Relaxed surfaces of ZrTe3 (P21/m)

Miller indices refer to the conventional cell with roughly a = 5.9 Å, b = 3.9 Å, c = 10.1 Å, beta = 97.9°. A slab's termination, or an adsorbate's site, needn't be the most stable one. Unless it was free, the lattice is the bulk crystal's, which may come from another functional.

A (001) slab with Te6 beyond the crystal's formula (Te12Zr2), relaxed in r2SCAN+rVV10:
14
Lattice="3.9437 0 0 0 5.902 0 0 0 34.2057" pbc="T T F"
Te 0.986 5.188 8.554
Te 2.958 1.308 9.557
Te 0.986 3.338 10.596
Te 2.958 5.292 13.691
Te 2.958 2.205 13.761
Zr 0.986 0.769 15.42
Te 0.986 3.731 16.562
Te 2.958 0.766 17.643
Zr 2.958 3.728 18.786
Te 0.986 2.292 20.444
Te 0.986 5.107 20.514
Te 2.958 1.159 23.61
Te 0.986 3.188 24.649
Te 2.958 5.211 25.652

A (001) slab with Te8 beyond the crystal's formula (Te20Zr4), relaxed in r2SCAN+rVV10:
24
Lattice="7.0983 0 0 2.7163 6.5581 0 0 0 34.2057" pbc="T T F"
Te 7.116 4.461 8.878
Te 3.336 2.325 9.596
Te 5.851 2.495 10.467
Te 2.073 4.652 10.6
Te 5.992 0.466 13.722
Te 1.259 2.02 13.705
Te 6.165 5.298 13.684
Te 3.811 3.731 13.755
Zr 6.105 2.893 15.414
Zr 3.906 6.167 15.407
Te 3.64 1.246 16.568
Te 8.546 4.524 16.567
Te 7.197 1.252 17.638
Te 5.007 4.532 17.638
Zr 2.55 2.89 18.798
Zr 7.449 6.163 18.791
Te 2.48 0.478 20.501
Te 4.845 2.032 20.484
Te 7.388 3.759 20.522
Te 2.644 5.325 20.451
Te 4.382 4.404 23.606
Te 4.987 0.004 23.738
Te 0.402 0.173 24.609
Te 6.437 4.595 25.327

A (001) slab with C added as an adsorbate (CTe12Zr4), relaxed in RPBE with the first 8 atoms held:
17
Lattice="3.9437 5.902 0 -3.9437 5.902 0 0 0 21.8235" pbc="T T F"
Te -0.986 3.593 6.209
Te -0.986 6.662 6.21
Te 2.958 6.662 6.21
Te -0.986 9.495 6.209
Zr 0.986 2.177 7.934
Zr 0.986 8.079 7.934
Te -2.958 5.13 9.119
Te 0.986 5.13 9.119
Te -0.984 2.184 10.2
Te -0.988 8.086 10.2
Zr -1.028 5.135 11.374
Zr 3 5.135 11.374
Te 0.986 3.617 12.948
Te 0.986 6.672 12.916
Te -2.958 6.527 13.233
Te 0.986 9.649 13.237
C 0.986 5.162 14.435

A (001) slab with C added as an adsorbate (CTe12Zr4), relaxed in RPBE with the first 8 atoms held:
17
Lattice="3.9437 5.902 0 -3.9437 5.902 0 0 0 21.8235" pbc="T T F"
Te -0.986 3.593 6.209
Te -0.986 6.662 6.21
Te 2.958 6.662 6.21
Te -0.986 9.495 6.209
Zr 0.986 2.177 7.934
Zr 0.986 8.079 7.934
Te -2.958 5.13 9.119
Te 0.986 5.13 9.119
Te -0.978 2.216 10.225
Te -0.991 8.08 10.243
Zr 2.98 5.104 11.368
Zr -1.062 5.241 11.544
C -3.073 5.881 12.283
Te 1.215 6.671 13.059
Te 0.967 3.83 13.3
Te 0.945 9.776 13.39
Te -2.525 6.866 14.088

A (001) slab with Cl added as an adsorbate (ClTe12Zr4), relaxed in RPBE with the first 8 atoms held:
17
Lattice="3.9437 5.902 0 -3.9437 5.902 0 0 0 21.8235" pbc="T T F"
Te -0.986 3.593 6.209
Te -0.986 6.662 6.21
Te 2.958 6.662 6.21
Te -0.986 9.495 6.209
Zr 0.986 2.177 7.934
Zr 0.986 8.079 7.934
Te -2.958 5.13 9.119
Te 0.986 5.13 9.119
Te -0.966 2.204 10.208
Te -1.004 8.106 10.207
Zr -0.942 5.131 11.394
Zr 2.912 5.13 11.395
Te -2.957 6.725 12.895
Te 0.984 6.651 13.093
Te 0.985 9.681 13.086
Te 0.985 3.806 13.243
Cl -2.953 6.624 15.396

A (001) slab with Cl added as an adsorbate (ClTe12Zr4), relaxed in RPBE with the first 8 atoms held:
17
Lattice="3.9437 5.902 0 -3.9437 5.902 0 0 0 21.8235" pbc="T T F"
Te -0.986 3.593 6.209
Te -0.986 6.662 6.21
Te 2.958 6.662 6.21
Te -0.986 9.495 6.209
Zr 0.986 2.177 7.934
Zr 0.986 8.079 7.934
Te -2.958 5.13 9.119
Te 0.986 5.13 9.119
Te -0.986 2.14 10.204
Te -0.986 8.044 10.246
Zr -0.986 5.096 11.382
Zr 2.958 5.102 11.394
Te 0.944 3.57 12.974
Te 1.028 9.472 12.974
Te -2.956 6.346 13.303
Te 0.984 6.346 13.303
Cl -0.986 2.999 15.36
